Relaxed structures: Pm-3m PdCu3(110) on I23 Bi12SiO20(110)

4 cells of PdCu3(110) on 1 of Bi12SiO20(110), with [1-1-2] along [1-1-1]; the film is strained by −2.9% and −2.9% in the plane and +3.0% along its normal. The learned potential PET-MAD placed the film on the substrate, for up to three pairs of terminations. DFT then relaxed up to 6 Å on each side of the interface, with the rest of the substrate held and the rest of the film rigid, and the same atoms of each slab alone.

The interface (36 Bi, 60 Cu, 60 O, 20 Pd and 3 Si atoms), relaxed in r2SCAN+rVV10:
179
Lattice="8.7209 0 0 -2.907 8.2222 0 0 0 48" pbc="T T F"
Bi 3.47 3.193 6.937
O 1.594 1.888 7.23
O 2.06 4.567 7.535
O 1.916 7.924 7.619
O -1.049 3.575 7.754
Bi 2.667 0.115 8.087
Bi 6.585 5.397 8.132
O 4.858 4.258 8.281
O 3.645 1.928 8.726
Bi 0.708 3.273 8.743
Bi 2.714 6.467 8.857
O 5.262 7.287 8.995
Bi 5.87 1.79 9.221
O 0.634 5.914 9.379
O 1.657 0.064 10.148
O 6.916 5.017 10.217
Si 5.796 8.161 10.25
O 8.099 1.466 10.257
O 2.391 8.221 10.317
O 5.286 2.652 11.09
Bi -0.099 6.056 11.312
Bi 5.056 4.82 11.386
Bi 2.805 1.995 11.619
O 5.399 7.436 11.669
O 0.613 4.079 11.886
O 2.278 6.166 12.133
Bi 2.863 8.155 12.429
Bi -0.752 2.686 12.635
O 3.639 0.459 12.782
O 3.534 3.505 13.021
O 6.441 4.747 12.97
O 1.147 1.623 13.074
Bi -1.986 7.75 13.775
Bi 2.155 4.822 13.873
O 7.941 0.389 14.627
O 4.054 5.734 14.575
O -0.579 3.543 14.678
O 2.127 7.695 14.866
Bi 5.69 4.297 15.014
Bi 3.827 1.306 15.22
O 2.127 0.138 15.54
O 6.546 6.062 15.728
O 2.357 3.333 16.037
Bi 3.828 7.388 16.038
Bi -0.044 2.27 16.244
Bi -0.044 6.019 16.36
O 6.546 1.701 16.523
O 4.054 0.866 17.385
O -0.535 4.111 17.385
Si 2.907 4.111 17.385
O 4.557 4.111 17.385
O 2.357 5.667 17.385
O -0.579 6.739 18.246
Bi 5.69 1.965 18.409
Bi 2.155 0.715 18.525
O 2.357 3.333 18.732
Bi 5.69 6.071 18.731
O 3.534 8.193 19.041
O -0.579 2.051 19.23
Bi -0.044 4.044 19.549
Bi 2.155 6.797 19.756
O 6.546 4.57 19.903
O 3.534 0.635 20.091
O -2.28 7.616 20.142
O 4.054 5.734 20.195
Bi 3.828 3.639 20.896
Bi 7.969 0.711 20.994
O 1.147 1.623 21.695
O 2.127 4.5 21.748
O 2.328 7.654 21.799
O -0.78 3.584 21.987
Bi 2.783 0.186 22.134
Bi 6.734 5.417 22.34
O 5.06 4.2 22.629
O 3.629 1.931 22.921
O 5.159 7.516 23.091
Bi 0.962 3.313 23.154
Bi 2.867 6.396 23.354
Bi 5.712 1.941 23.549
O 0.688 5.875 23.53
O -1.311 8.105 24.406
O 6.794 5.104 24.532
Si 5.778 8.136 24.48
O 8.182 1.488 24.643
O 2.424 8.13 24.635
Bi -0.291 6.182 25.376
O 5.394 2.647 25.47
O 0.583 4.09 25.72
O 5.188 7.286 25.749
Bi 5.04 4.891 26.019
Bi 3.021 1.924 26.213
Bi -0.594 2.642 26.585
Bi 3.156 8.186 26.743
O 3.871 0.236 27.13
O 1.15 1.631 27.294
O 3.038 6.159 27.281
O 6.627 5.028 27.381
O 3.884 3.158 27.75
Bi 0.892 5.498 28.316
Cu -1.663 6.664 28.463
Cu 5.07 2.144 29.027
Cu 6.694 4.047 29.146
Cu 0.601 8.042 29.071
Cu 0.984 1.708 29.227
Cu 2.637 3.747 29.159
Cu 3.82 6.003 29.182
Cu 5.249 8.083 29.358
Pd 2.922 8.201 30.293
Cu 7.345 1.976 30.374
Pd 0.253 3.906 30.432
Pd 3.126 1.804 30.648
Cu 4.582 3.94 30.641
Pd 5.978 5.991 30.617
Cu -1.273 7.973 30.577
Cu 1.699 6.024 30.689
Cu 0.863 1.856 31.806
Cu 6.788 3.923 31.831
Cu 3.804 6.057 31.845
Cu 5.181 8.096 31.826
Cu 5.307 1.877 31.881
Cu 2.371 3.921 31.868
Cu -0.528 5.946 31.891
Cu 0.925 8.007 31.901
Cu 3.083 1.884 33.236
Pd 7.458 1.886 33.219
Cu 0.207 3.914 33.194
Pd 4.554 3.946 33.215
Cu 5.994 5.997 33.227
Pd -1.289 8.044 33.2
Cu 3.084 8.051 33.201
Pd 1.649 5.976 33.257
Cu 0.913 1.881 34.54
Cu 5.273 1.881 34.54
Cu 2.366 3.936 34.54
Cu 6.727 3.936 34.54
Cu -0.541 5.992 34.54
Cu 3.82 5.992 34.54
Cu 0.913 8.048 34.54
Cu 5.273 8.048 34.54
Pd 3.093 1.881 35.875
Cu 7.453 1.881 35.875
Pd 0.186 3.936 35.875
Cu 4.546 3.936 35.875
Cu 1.639 5.992 35.875
Pd 6 5.992 35.875
Cu -1.268 8.048 35.875
Pd 3.093 8.048 35.875
Cu 0.913 1.883 37.181
Cu 5.273 1.881 37.178
Cu 2.366 3.937 37.178
Cu 6.727 3.938 37.181
Cu -0.541 5.992 37.178
Cu 3.82 5.994 37.181
Cu 0.913 8.049 37.181
Cu 5.273 8.048 37.178
Cu 3.092 1.881 38.511
Pd 7.454 1.881 38.488
Cu 0.185 3.937 38.511
Pd 4.547 3.936 38.488
Pd 1.64 5.992 38.488
Cu 5.999 5.992 38.511
Pd -1.267 8.047 38.488
Cu 3.092 8.048 38.511
Cu 0.918 1.89 39.842
Cu 5.267 1.874 39.844
Cu 2.36 3.93 39.844
Cu 6.732 3.945 39.842
Cu -0.547 5.985 39.844
Cu 3.825 6.001 39.842
Cu 5.267 8.041 39.844
Cu 0.918 8.056 39.842
Cu 7.452 1.881 41.038
Cu 4.545 3.936 41.038
Cu 1.638 5.992 41.038
Cu -1.269 8.047 41.038
Pd 3.091 1.881 41.158
Pd 0.183 3.937 41.158
Pd 5.998 5.992 41.158
Pd 3.09 8.048 41.158

The slab of I23 Bi12SiO20(110) alone (36 Bi, 60 O and 3 Si atoms), relaxed in r2SCAN+rVV10:
99
Lattice="8.7209 0 0 -2.907 8.2222 0 0 0 34.56" pbc="T T F"
Bi 3.47 3.193 6.832
O 1.594 1.888 7.126
O 2.06 4.567 7.431
O 1.916 7.924 7.515
O -1.049 3.575 7.65
Bi 2.667 0.115 7.983
Bi 6.585 5.397 8.028
O 4.858 4.258 8.177
O 3.645 1.928 8.622
Bi 0.708 3.273 8.638
Bi 2.714 6.467 8.753
O 5.262 7.287 8.891
Bi 5.87 1.79 9.117
O 0.634 5.914 9.274
O 1.657 0.064 10.043
O 6.916 5.017 10.113
Si 5.796 8.161 10.146
O 8.099 1.466 10.153
O 2.391 8.221 10.213
O 5.286 2.652 10.986
Bi -0.099 6.056 11.208
Bi 5.056 4.82 11.282
Bi 2.805 1.995 11.515
O 5.399 7.436 11.565
O 0.613 4.079 11.782
O 2.278 6.166 12.029
Bi 2.863 8.155 12.325
Bi -0.752 2.686 12.531
O 3.639 0.459 12.678
O 3.534 3.505 12.917
O 6.441 4.747 12.866
O 1.147 1.623 12.97
Bi -1.986 7.75 13.671
Bi 2.155 4.822 13.769
O 7.941 0.389 14.523
O 4.054 5.734 14.47
O -0.579 3.543 14.574
O 2.127 7.695 14.762
Bi 5.69 4.297 14.91
Bi 3.827 1.306 15.116
O 2.127 0.138 15.436
O 6.546 6.062 15.624
O 2.357 3.333 15.933
Bi 3.828 7.388 15.934
Bi -0.044 2.27 16.14
Bi -0.044 6.019 16.256
O 6.546 1.701 16.419
O 4.054 0.866 17.281
O -0.535 4.111 17.281
Si 2.907 4.111 17.281
O 4.557 4.111 17.281
O 2.357 5.667 17.281
O -0.579 6.739 18.142
Bi 5.69 1.965 18.305
Bi 2.155 0.715 18.421
O 2.357 3.333 18.628
Bi 5.69 6.071 18.627
O 3.534 8.193 18.937
O -0.579 2.051 19.125
Bi -0.044 4.044 19.445
Bi 2.155 6.797 19.652
O 6.546 4.57 19.799
O 3.534 0.635 19.987
O -2.28 7.616 20.038
O 4.054 5.734 20.091
Bi 3.828 3.639 20.792
Bi 7.969 0.711 20.89
O 1.147 1.623 21.591
O 2.127 4.5 21.644
O 2.328 7.654 21.695
O -0.78 3.584 21.883
Bi 2.783 0.186 22.03
Bi 6.734 5.417 22.236
O 5.059 4.199 22.534
O 3.637 1.935 22.782
Bi 0.941 3.312 23.042
O 5.218 7.568 22.996
Bi 2.858 6.37 23.27
Bi 5.733 1.928 23.353
O 0.739 5.867 23.574
O 6.956 4.99 24.345
O -1.314 8.134 24.418
O 2.425 8.191 24.442
Si 5.764 8.188 24.414
O -0.498 1.586 24.514
O 5.335 2.564 25.285
Bi -0.269 6.133 25.439
O 5.113 7.398 25.672
Bi 5.206 4.708 25.811
Bi 2.854 1.764 25.923
O 0.613 4.071 25.922
O 2.396 6.008 26.373
Bi 2.886 8.011 26.521
Bi -0.755 2.545 26.57
O 3.707 0.198 26.899
O 6.854 4.447 27.032
O 3.625 3.484 27.142
O 1.262 2.14 27.452
Bi 1.851 4.345 27.715

The strained slab of Pm-3m PdCu3(110) alone (60 Cu and 20 Pd atoms), relaxed in r2SCAN+rVV10:
80
Lattice="8.7209 0 0 -2.907 8.2222 0 0 0 25.6" pbc="T T F"
Cu 0.899 1.836 6.857
Cu 5.313 1.911 6.857
Cu 6.713 3.891 6.857
Cu 2.406 3.967 6.857
Cu 3.806 5.947 6.857
Cu -0.501 6.023 6.857
Cu 0.899 8.002 6.857
Cu 5.313 8.078 6.857
Pd 3.106 1.874 8.067
Cu 7.467 1.874 8.077
Pd 0.199 3.929 8.067
Cu 4.56 3.929 8.077
Cu 1.653 5.985 8.077
Pd 6.013 5.985 8.067
Cu -1.254 8.04 8.077
Pd 3.106 8.04 8.067
Cu 0.928 1.876 9.417
Cu 5.284 1.87 9.417
Cu 2.377 3.926 9.417
Cu 6.742 3.932 9.417
Cu -0.53 5.982 9.417
Cu 3.835 5.987 9.417
Cu 0.928 8.043 9.417
Cu 5.284 8.037 9.417
Cu 3.106 1.873 10.757
Pd 7.467 1.873 10.758
Cu 0.199 3.929 10.757
Pd 4.56 3.929 10.758
Pd 1.653 5.984 10.758
Cu 6.013 5.984 10.757
Pd -1.254 8.04 10.758
Cu 3.106 8.04 10.757
Cu 0.926 1.873 12.08
Cu 5.286 1.873 12.08
Cu 2.379 3.928 12.08
Cu 6.74 3.928 12.08
Cu -0.528 5.984 12.08
Cu 3.833 5.984 12.08
Cu 0.926 8.04 12.08
Cu 5.286 8.04 12.08
Pd 3.106 1.873 13.415
Cu 7.467 1.873 13.415
Pd 0.199 3.928 13.415
Cu 4.56 3.928 13.415
Cu 1.653 5.984 13.415
Pd 6.013 5.984 13.415
Cu -1.254 8.04 13.415
Pd 3.106 8.04 13.415
Cu 0.927 1.874 14.721
Cu 5.286 1.873 14.718
Cu 2.379 3.929 14.718
Cu 6.741 3.93 14.721
Cu -0.528 5.984 14.718
Cu 3.834 5.986 14.721
Cu 0.927 8.041 14.721
Cu 5.286 8.04 14.718
Pd 7.467 1.872 16.028
Pd 4.56 3.928 16.028
Pd 1.653 5.984 16.028
Pd -1.254 8.039 16.028
Cu 3.105 1.873 16.051
Cu 0.198 3.929 16.051
Cu 6.012 5.984 16.051
Cu 3.105 8.04 16.051
Cu 0.932 1.881 17.382
Cu 5.281 1.866 17.384
Cu 2.374 3.922 17.384
Cu 6.746 3.937 17.382
Cu -0.533 5.977 17.384
Cu 3.839 5.993 17.382
Cu 0.932 8.048 17.382
Cu 5.281 8.033 17.384
Cu 7.465 1.873 18.578
Cu 4.558 3.928 18.578
Cu 1.651 5.984 18.578
Cu -1.256 8.039 18.578
Pd 3.104 1.873 18.698
Pd 0.197 3.929 18.698
Pd 6.011 5.984 18.698
Pd 3.104 8.04 18.698

The interface (36 Bi, 60 Cu, 60 O, 20 Pd and 3 Si atoms), relaxed in r2SCAN+rVV10:
179
Lattice="8.7209 0 0 -2.907 8.2222 0 0 0 48" pbc="T T F"
Bi 3.47 3.193 6.948
O 1.594 1.888 7.241
O 2.06 4.567 7.546
O 1.916 7.924 7.63
O -1.049 3.575 7.765
Bi 2.667 0.115 8.098
Bi 6.585 5.397 8.143
O 4.858 4.258 8.292
O 3.645 1.928 8.737
Bi 0.708 3.273 8.754
Bi 2.714 6.467 8.868
O 5.262 7.287 9.006
Bi 5.87 1.79 9.232
O 0.634 5.914 9.389
O 1.657 0.064 10.159
O 6.916 5.017 10.228
O 8.099 1.466 10.268
O 2.391 8.221 10.328
Si 5.796 8.161 10.261
O 5.286 2.652 11.101
Bi -0.099 6.056 11.323
Bi 5.056 4.82 11.397
Bi 2.805 1.995 11.63
O 5.399 7.436 11.68
O 0.613 4.079 11.897
O 2.278 6.166 12.145
Bi 2.863 8.155 12.44
Bi -0.752 2.686 12.646
O 3.639 0.459 12.793
O 3.534 3.505 13.032
O 6.441 4.747 12.982
O 1.147 1.623 13.085
Bi -1.986 7.75 13.786
Bi 2.155 4.822 13.884
O 7.941 0.389 14.638
O 4.054 5.734 14.585
O -0.579 3.543 14.689
O 2.127 7.695 14.877
Bi 5.69 4.297 15.025
Bi 3.827 1.306 15.231
O 2.127 0.138 15.551
O 6.546 6.062 15.739
O 2.357 3.333 16.048
Bi 3.828 7.388 16.049
Bi -0.044 2.27 16.255
Bi -0.044 6.019 16.371
O 6.546 1.701 16.534
O 4.054 0.866 17.396
O -0.535 4.111 17.396
Si 2.907 4.111 17.396
O 4.557 4.111 17.396
O 2.357 5.667 17.396
O -0.579 6.739 18.257
Bi 5.69 1.965 18.42
Bi 2.155 0.715 18.536
O 2.357 3.333 18.743
Bi 5.69 6.071 18.742
O 3.534 8.193 19.052
O -0.579 2.051 19.241
Bi -0.044 4.044 19.56
Bi 2.155 6.797 19.767
O 6.546 4.57 19.914
O 3.534 0.635 20.102
O 4.054 5.734 20.206
O -2.28 7.616 20.153
Bi 3.828 3.639 20.907
Bi 7.969 0.711 21.005
O 1.147 1.623 21.706
O 2.127 4.5 21.759
O 2.328 7.654 21.81
O -0.78 3.584 21.998
Bi 2.783 0.186 22.145
Bi 6.734 5.417 22.351
O 5.057 4.209 22.631
O 3.63 1.939 22.916
O 5.236 7.491 23.07
Bi 0.953 3.301 23.16
Bi 2.861 6.375 23.401
Bi 5.736 1.945 23.457
O 0.705 5.857 23.639
O -1.26 8.016 24.448
O 5.365 0.004 24.549
O 6.874 4.977 24.535
Si 5.814 8.124 24.461
O -0.419 1.502 24.56
O 5.464 2.57 25.412
Bi -0.361 6.165 25.419
O 5.229 7.337 25.752
O 0.734 3.922 26.063
O 2.657 6.014 26.209
Bi 3.055 1.672 26.265
Bi 5.212 4.541 26.262
Bi 3.198 7.997 26.614
Bi -0.56 2.389 26.695
O 3.914 0.046 27.282
O 6.947 4.285 27.426
O 1.292 1.505 27.486
O 4.075 3.007 27.577
Bi 1.516 5.128 27.806
Pd 5.456 1.89 29.205
Pd 5.627 7.88 29.197
Cu 1.063 8.051 29.243
Pd 2.947 3.678 29.318
Cu 6.932 3.943 29.328
Pd -0.446 6.037 29.286
Cu 1.318 1.7 29.379
Cu 4.171 5.873 29.395
Cu 7.727 1.781 30.435
Cu 3.376 7.99 30.431
Cu 0.531 3.85 30.497
Cu 1.921 5.874 30.54
Cu 6.262 5.934 30.741
Cu -1.003 7.956 30.741
Cu 3.436 1.743 30.773
Cu 4.91 3.828 30.789
Cu 5.662 1.729 31.913
Pd 1.163 1.826 31.924
Pd 7.118 3.805 31.912
Cu 2.644 3.855 31.94
Cu -0.212 5.877 31.937
Pd 1.273 7.895 31.906
Cu 5.492 8.008 31.897
Pd 4.058 5.934 31.961
Cu 3.402 1.767 33.279
Cu 7.767 1.788 33.309
Cu 0.499 3.842 33.313
Cu 4.875 3.844 33.283
Cu 1.937 5.894 33.316
Cu 6.3 5.889 33.271
Cu -0.958 7.966 33.274
Cu 3.391 7.952 33.314
Cu 1.222 1.785 34.61
Pd 5.582 1.785 34.61
Pd 2.675 3.84 34.61
Cu 7.035 3.84 34.61
Pd -0.232 5.896 34.61
Cu 4.128 5.896 34.61
Cu 1.222 7.951 34.61
Pd 5.582 7.951 34.61
Cu 3.402 1.785 35.946
Cu 7.762 1.785 35.946
Cu 0.495 3.84 35.946
Cu 4.855 3.84 35.946
Cu 1.948 5.896 35.946
Cu 6.309 5.896 35.946
Cu -0.959 7.951 35.946
Cu 3.402 7.951 35.946
Pd 1.223 1.785 37.249
Pd 7.037 3.841 37.249
Pd 4.13 5.896 37.249
Pd 1.223 7.952 37.249
Cu 5.582 1.786 37.251
Cu 2.675 3.841 37.251
Cu -0.232 5.897 37.251
Cu 5.582 7.952 37.251
Cu 3.404 1.789 38.568
Cu 7.76 1.782 38.567
Cu 0.497 3.844 38.568
Cu 4.853 3.838 38.567
Cu 1.946 5.894 38.567
Cu 6.311 5.9 38.568
Cu -0.961 7.949 38.567
Cu 3.404 7.956 38.568
Cu 1.221 1.786 39.91
Pd 5.582 1.786 39.933
Pd 2.675 3.842 39.933
Cu 7.035 3.842 39.91
Pd -0.232 5.897 39.933
Cu 4.128 5.897 39.91
Cu 1.221 7.953 39.91
Pd 5.582 7.953 39.933
Cu 3.374 1.748 41.123
Cu 7.788 1.824 41.123
Cu 0.467 3.804 41.123
Cu 4.881 3.88 41.123
Cu 1.974 5.935 41.123
Cu 6.281 5.859 41.123
Cu 3.374 7.915 41.123
Cu -0.933 7.991 41.123

The strained slab of Pm-3m PdCu3(110) alone (60 Cu and 20 Pd atoms), relaxed in r2SCAN+rVV10:
80
Lattice="8.7209 0 0 -2.907 8.2222 0 0 0 25.6" pbc="T T F"
Pd 5.676 1.69 6.876
Pd 2.767 3.746 6.875
Pd -0.138 5.801 6.876
Pd 5.674 7.858 6.875
Cu 1.312 1.692 7.005
Cu 7.13 3.745 7.005
Cu 4.221 5.801 7.005
Cu 1.315 7.856 7.004
Cu 3.502 1.702 8.194
Cu 7.847 1.679 8.198
Cu 4.941 3.735 8.195
Cu 0.596 3.758 8.198
Cu 2.034 5.791 8.197
Cu 6.41 5.813 8.195
Cu -0.874 7.847 8.195
Cu 3.503 7.868 8.197
Cu 5.675 1.691 9.504
Cu 2.769 3.746 9.504
Cu -0.139 5.803 9.504
Cu 5.676 7.857 9.504
Pd 1.316 1.69 9.551
Pd 7.128 3.747 9.551
Pd 4.222 5.802 9.551
Pd 1.315 7.858 9.55
Cu 3.496 1.691 10.87
Cu 7.855 1.69 10.869
Cu 0.589 3.747 10.869
Cu 4.948 3.746 10.87
Cu 2.041 5.801 10.869
Cu 6.403 5.803 10.87
Cu -0.866 7.856 10.869
Cu 3.496 7.858 10.87
Cu 1.315 1.691 12.189
Pd 5.676 1.691 12.189
Pd 2.769 3.746 12.189
Cu 7.129 3.746 12.189
Pd -0.138 5.802 12.189
Cu 4.222 5.802 12.189
Cu 1.315 7.857 12.189
Pd 5.676 7.857 12.189
Cu 3.495 1.691 13.524
Cu 7.856 1.691 13.524
Cu 0.589 3.746 13.524
Cu 4.949 3.746 13.524
Cu 2.042 5.802 13.524
Cu 6.402 5.802 13.524
Cu -0.865 7.857 13.524
Cu 3.495 7.857 13.524
Pd 1.316 1.691 14.828
Cu 5.676 1.691 14.83
Cu 2.769 3.747 14.83
Pd 7.13 3.747 14.828
Cu -0.138 5.803 14.83
Pd 4.223 5.802 14.828
Pd 1.316 7.858 14.828
Cu 5.676 7.858 14.83
Cu 3.498 1.695 16.147
Cu 7.854 1.688 16.146
Cu 4.947 3.744 16.146
Cu 0.591 3.75 16.147
Cu 2.04 5.8 16.146
Cu 6.405 5.806 16.147
Cu -0.867 7.855 16.146
Cu 3.498 7.861 16.147
Cu 1.315 1.692 17.489
Pd 5.675 1.692 17.512
Pd 2.768 3.748 17.512
Cu 7.129 3.747 17.489
Pd -0.139 5.803 17.512
Cu 4.222 5.803 17.489
Cu 1.315 7.859 17.489
Pd 5.675 7.859 17.512
Cu 3.468 1.654 18.702
Cu 7.882 1.73 18.702
Cu 0.561 3.71 18.702
Cu 4.975 3.785 18.702
Cu 2.068 5.841 18.702
Cu 6.375 5.765 18.702
Cu 3.468 7.821 18.702
Cu -0.839 7.897 18.702
